Relaxed structures: P6422 TaSi2(0001) on P-3m1 ZrS2(0001)

4 cells of TaSi2(0001) on 7 of ZrS2(0001), with [11-20] along [5-4-10]; the film is strained by +2.1% and +2.1% in the plane and −0.6% along its normal. The learned potential PET-MAD placed the film on the substrate, for up to three pairs of terminations. DFT then relaxed up to 6 Å on each side of the interface, with the rest of the substrate held and the rest of the film rigid, and the same atoms of each slab alone.

The interface (56 S, 48 Si, 24 Ta and 28 Zr atoms), relaxed in r2SCAN+rVV10:
156
Lattice="-1.8389 9.5554 0 -7.3558 -6.3703 0 0 0 48" pbc="T T F"
S -7.357 -2.131 7.205
S -3.679 -2.131 7.205
S -5.518 1.054 7.205
S -1.84 1.054 7.205
S -7.357 4.239 7.205
S -3.679 4.239 7.205
S -1.84 7.425 7.205
Zr -5.521 -3.198 8.644
Zr -7.359 -0.012 8.644
Zr -3.682 -0.012 8.644
Zr -5.521 3.173 8.644
Zr -1.843 3.173 8.644
Zr -3.682 6.358 8.644
Zr -1.843 9.543 8.644
S -7.356 -4.251 10.077
S -5.517 -1.066 10.077
S -1.839 -1.066 10.077
S -7.356 2.119 10.077
S -3.678 2.119 10.077
S -5.517 5.305 10.077
S -1.839 5.305 10.077
S -7.356 -2.123 12.999
S -3.678 -2.123 12.999
S -5.517 1.062 12.999
S -1.839 1.062 12.999
S -7.356 4.247 12.999
S -3.678 4.247 12.999
S -1.839 7.432 12.999
Zr -5.517 -3.185 14.44
Zr -7.356 0 14.44
Zr -3.678 0 14.44
Zr 0 0 14.44
Zr -5.517 3.185 14.44
Zr -1.839 3.185 14.44
Zr -3.678 6.37 14.44
S -7.356 -4.247 15.881
S -5.517 -1.062 15.881
S -1.839 -1.062 15.881
S -7.356 2.123 15.881
S -3.678 2.123 15.881
S -5.517 5.309 15.881
S -1.839 5.309 15.881
S -7.356 -2.123 18.856
S -3.678 -2.123 18.856
S -5.517 1.062 18.856
S -1.839 1.062 18.856
S -7.356 4.247 18.856
S -3.678 4.247 18.856
S -1.839 7.432 18.856
Zr -5.517 -3.185 20.296
Zr -7.356 0 20.296
Zr -3.678 0 20.296
Zr 0 0 20.296
Zr -5.517 3.185 20.296
Zr -1.839 3.185 20.296
Zr -3.678 6.37 20.296
S -7.356 -4.247 21.737
S -5.517 -1.062 21.737
S -1.839 -1.062 21.737
S -7.356 2.123 21.737
S -3.678 2.123 21.737
S -5.517 5.309 21.737
S -1.839 5.309 21.737
S -7.439 -2.243 24.617
S -5.467 1.196 24.641
S -1.913 7.451 24.595
S -3.672 -2.134 24.65
S -1.811 1.058 24.663
S -7.306 4.235 24.705
S -3.728 4.24 24.764
Zr -7.322 0.001 25.802
Zr -5.544 -3.176 26.037
Zr -3.675 0.03 26.022
Zr -1.897 3.143 26.126
Zr -9.158 3.155 26.101
Zr -3.689 6.401 26.089
Zr -5.563 3.234 26.311
S -5.595 -0.966 27.436
S -7.41 1.866 27.53
S -1.745 5.283 27.543
S -1.8 -0.996 27.643
S -7.315 -4.335 27.66
S -3.737 2.065 27.661
S -5.571 5.564 27.671
Si -5.634 -0.841 29.805
Si -7.904 1.586 29.881
Si -6.874 -3.176 30.004
Ta -0.381 0.461 29.971
Ta -4.806 2.011 30.002
Si -6.59 3.957 30.045
Ta -1.323 5.147 30.034
Ta -3.988 -2.934 30.102
Si -3.207 -0.147 30.057
Si -2.064 2.56 30.093
Si -4.017 4.597 30.092
Si -3.071 7.151 30.069
Ta -6.779 0.382 32.014
Ta -5.82 -4.384 32.121
Si -8.552 2.569 32.114
Si -7.608 -2.229 32.171
Si -4.987 -1.768 32.153
Ta -2.18 -1.231 32.168
Si -3.933 0.938 32.16
Si -1.331 1.398 32.156
Si -5.887 2.972 32.16
Si -4.822 5.688 32.193
Si -2.227 6.186 32.188
Ta -3.048 3.551 32.262
Si -5.434 -3.013 34.32
Si -7.155 -0.971 34.31
Ta -4.462 -0.427 34.327
Si -1.744 0.16 34.336
Si -6.363 1.725 34.308
Ta -0.784 2.772 34.327
Si -8.08 3.768 34.312
Ta -5.372 4.335 34.333
Si -4.413 6.944 34.345
Ta -1.699 7.559 34.319
Si -3.485 2.147 34.361
Si -2.674 4.971 34.367
Si -6.741 -3.284 36.496
Ta -3.998 -2.81 36.502
Si -5.857 -0.743 36.498
Si -3.063 -0.099 36.496
Ta -0.32 0.375 36.502
Si -7.66 1.494 36.496
Ta -4.917 1.968 36.502
Si -2.179 2.442 36.498
Si -6.776 4.035 36.498
Si -3.982 4.679 36.496
Ta -1.24 5.153 36.502
Si -3.098 7.22 36.498
Ta -5.839 -4.402 38.655
Si -7.61 -2.265 38.651
Si -4.984 -1.766 38.651
Ta -2.161 -1.217 38.655
Ta -6.758 0.376 38.655
Si -3.932 0.92 38.651
Si -1.306 1.42 38.651
Si -8.53 2.513 38.651
Si -5.904 3.012 38.651
Ta -3.08 3.561 38.655
Si -4.852 5.698 38.651
Si -2.226 6.197 38.651
Ta -4.461 -0.424 40.718
Ta -0.783 2.761 40.718
Ta -5.381 4.354 40.718
Ta -1.703 7.539 40.718
Si -5.337 -3.022 40.837
Si -7.268 -1.002 40.833
Si -1.659 0.163 40.837
Si -6.256 1.755 40.837
Si -3.59 2.183 40.833
Si -8.188 3.776 40.833
Si -2.578 4.94 40.837
Si -4.51 6.961 40.833

The strained slab of P6422 TaSi2(0001) alone (48 Si and 24 Ta atoms), relaxed in r2SCAN+rVV10:
72
Lattice="-1.8389 9.5554 0 -7.3558 -6.3703 0 0 0 24" pbc="T T F"
Si -6.881 -3.345 6.491
Si -5.727 -0.703 6.491
Si -3.212 -0.164 6.491
Si -7.801 1.427 6.49
Si -2.041 2.477 6.491
Si -6.646 4.072 6.49
Si -4.133 4.617 6.491
Si -2.958 7.261 6.49
Ta -4.008 -2.823 6.684
Ta -0.326 0.362 6.685
Ta -4.924 1.957 6.685
Ta -1.246 5.14 6.685
Ta -5.844 -4.415 8.727
Si -7.585 -2.267 8.736
Si -5.022 -1.785 8.736
Ta -2.166 -1.23 8.726
Ta -6.763 0.363 8.728
Si -3.907 0.918 8.736
Si -1.344 1.399 8.736
Si -8.504 2.51 8.736
Si -5.941 2.992 8.736
Ta -3.085 3.548 8.725
Si -4.827 5.697 8.736
Si -2.264 6.177 8.736
Si -5.423 -3.035 10.909
Si -7.184 -1.018 10.909
Ta -4.465 -0.433 10.905
Si -1.746 0.15 10.909
Si -6.343 1.743 10.909
Si -3.505 2.168 10.908
Ta -0.787 2.751 10.905
Si -8.103 3.76 10.909
Ta -5.384 4.344 10.905
Si -2.665 4.928 10.908
Si -4.425 6.946 10.908
Ta -1.706 7.529 10.905
Si -6.747 -3.296 13.077
Ta -4.004 -2.822 13.083
Si -5.863 -0.755 13.078
Si -3.069 -0.111 13.077
Ta -0.326 0.363 13.083
Si -7.666 1.481 13.077
Ta -4.923 1.956 13.083
Si -2.185 2.43 13.078
Si -6.782 4.022 13.078
Si -3.988 4.667 13.077
Ta -1.245 5.141 13.083
Si -3.104 7.208 13.078
Ta -5.845 -4.414 15.236
Si -7.616 -2.277 15.232
Si -4.99 -1.778 15.232
Ta -2.167 -1.229 15.236
Ta -6.764 0.363 15.236
Si -3.938 0.908 15.232
Si -1.312 1.407 15.232
Si -8.536 2.501 15.232
Si -5.91 3 15.232
Ta -3.086 3.548 15.236
Si -4.858 5.686 15.232
Si -2.232 6.185 15.232
Ta -4.467 -0.436 17.299
Ta -0.789 2.749 17.299
Ta -5.387 4.341 17.299
Ta -1.709 7.527 17.299
Si -5.343 -3.035 17.418
Si -7.274 -1.014 17.414
Si -1.665 0.15 17.418
Si -6.262 1.743 17.418
Si -3.596 2.171 17.414
Si -8.194 3.764 17.414
Si -2.584 4.928 17.418
Si -4.516 6.949 17.414
